Relaxed point defects in RuTaO4 (I41md)

Each is one defect in a periodic cell, named by the atoms that it adds and removes. Nearby atoms may have rearranged, and its site needn't be the most stable one. Unless it was free, the lattice is the bulk crystal's, which may come from another functional.

One O vacancy (O47Ru12Ta12, net moment 12 μB), relaxed in r2SCAN:
71
Lattice="-6.7615 6.7615 0 3.3808 -3.3808 -8.8305 -10.1423 -3.3808 2.9435" pbc="T T T"
Ta 0.008 -0.01 -8.729
O -5.345 -0.011 -7.418
Ru -3.38 -0.014 -7.384
O -1.416 0.012 -7.42
O -2.014 -3.394 -7.316
Ta 0.006 -3.39 -7.252
O -4.738 3.384 -7.309
O -0.018 -1.964 -5.954
O -6.76 1.948 -5.952
O -6.759 -4.789 -5.949
O -6.739 -1.983 -5.944
O -10.14 -1.37 -5.885
Ru -6.767 -0.022 -5.925
Ta -3.383 -3.387 -5.798
O -3.383 -1.356 -5.82
O -10.138 1.359 -5.828
O -3.394 1.361 -5.835
Ta -3.379 3.369 -5.768
O -8.721 -3.374 -4.47
O -4.795 -3.391 -4.469
O -1.965 -3.39 -4.478
O -4.803 3.452 -4.457
Ru -6.754 -3.383 -4.429
O -12.169 -0.012 -4.359
Ta -10.149 0.015 -4.38
O -8.112 -0.038 -4.365
O -5.413 -0.013 -4.367
O -1.372 0.005 -4.378
Ru -6.771 3.376 -4.449
Ta -3.39 0.033 -4.277
Ru -10.145 -3.375 -2.979
Ru -3.38 -3.4 -2.977
O -10.149 -1.405 -3.019
O -3.386 -1.419 -2.996
O -10.119 1.392 -3.015
O -3.387 1.492 -3.002
O -6.763 -4.768 -2.921
Ta -0.014 -0.024 -2.858
O -6.762 2.014 -2.892
O -6.8 4.718 -2.893
O -6.753 -2.054 -2.822
Ta -6.769 -0.006 -2.843
Ru -10.137 -0.006 -1.5
O -8.18 -0.027 -1.529
O -5.342 -0.003 -1.537
Ru -3.382 0.026 -1.523
O -1.415 0.008 -1.532
O -12.102 0.071 -1.511
O -8.773 -3.463 -1.422
Ta -6.76 -3.463 -1.377
O -11.513 3.285 -1.419
O -8.777 3.36 -1.434
Ta -6.755 3.367 -1.356
O -4.749 3.429 -1.422
O -6.757 -2.023 -0.09
O -6.75 1.935 -0.054
O -10.136 -1.381 0.042
O -3.384 -1.354 0.023
Ru -6.753 -0.04 -0.035
Ru 0.004 -0.002 -0.028
Ru -13.525 0.206 -0.005
O -10.1 1.354 0.047
O -3.379 1.363 0.034
O -6.784 4.794 -0.05
Ta -10.125 3.39 0.084
Ru -13.523 3.219 1.275
O -8.732 -3.445 1.374
O -11.554 3.312 1.366
O -12.152 0.046 1.516
Ta -10.136 -0.003 1.544
O -8.113 -0.02 1.512
